Trigonal Zr3TaNb8 from first principles

This crystal was built from Zr3TaCr8 (R3m; itself a constructed crystal) by replacing Cr by Nb.

How was it computed?
Our DFT code relaxed the cell in r2SCAN, with our DFT code's soft PAW datasets, plane waves to 500 eV, Gaussian smearing of 0.1 eV. A copy was also relaxed with the hybrid HSE06 (our DFT code) and PBEsol (our DFT code).

Computing times, on virtual CPUs of a shared AMD EPYC server
Method | k-points | One run
r2SCAN (our DFT code) | 8×8×8 | 2.2 min on 2 CPUs
r2SCAN (VASP) | 8×8×8 | not given
PBEsol (our DFT code) | 8×8×8 | 2.6 min on 1 CPU
r2SCAN (our DFT code, second run) | 8×8×8 | 2.8 min on 1 CPU
HISS (our DFT code) | 8×8×8 | 2.2 min on 16 CPUs
HSE06 (our DFT code) | 8×8×8 | 2 min on 16 CPUs
One run is the wall time to compute the 12-atom cell from scratch, at fixed geometry with those k-points, plus any analysis of its bands, orbitals and charges, which differs between methods.

HSE06 tends to make a metal's bands too wide and its moments too large, so a GGA is often nearer to measurement. The density of states is a broadened average over interpolated bands, and can be 20% or more from the value at the Fermi level itself.

What does the calculation predict?
Formation energy (eV/atom): r2SCAN gives 0.072, HSE06 gives 0.077, PBEsol gives 0.075
Volume per atom (Å³): r2SCAN gives 19.71, HSE06 gives 19.51, PBEsol gives 19.15
Density of states within 0.4 eV of E_F (states/eV per atom): r2SCAN gives 1.46, HSE06 gives 1.29, PBEsol gives 1.42

It has no band gap in r2SCAN, and the states at the Fermi level are mainly Nb d and Zr d. It has none in HISS or HSE06 either.

What is known of its stability?
At 0 K, the machine-learned potential SevenNet-0 finds no imaginary vibration in a supercell of 48 atoms. In r2SCAN it is unstable against its elements.

Where are the atoms?
The crystal is trigonal (R3m). Its primitive cell in extended XYZ format, in Å:
12
Lattice="-5.5016 0 0 2.7508 -4.7645 0 2.7508 1.5882 9.0229" pbc="T T T"
Nb 0 -3.176 0.561
Nb 0 0 5.04
Nb 1.382 -3.974 2.758
Nb -1.382 -3.974 2.758
Nb 0 -1.581 2.758
Nb 1.368 -0.79 7.363
Nb -1.368 -0.79 7.363
Nb 2.751 -3.185 7.363
Zr 0 0 0.017
Zr 0 -3.176 5.617
Zr -2.751 -1.588 4.453
Ta -2.751 -1.588 1.115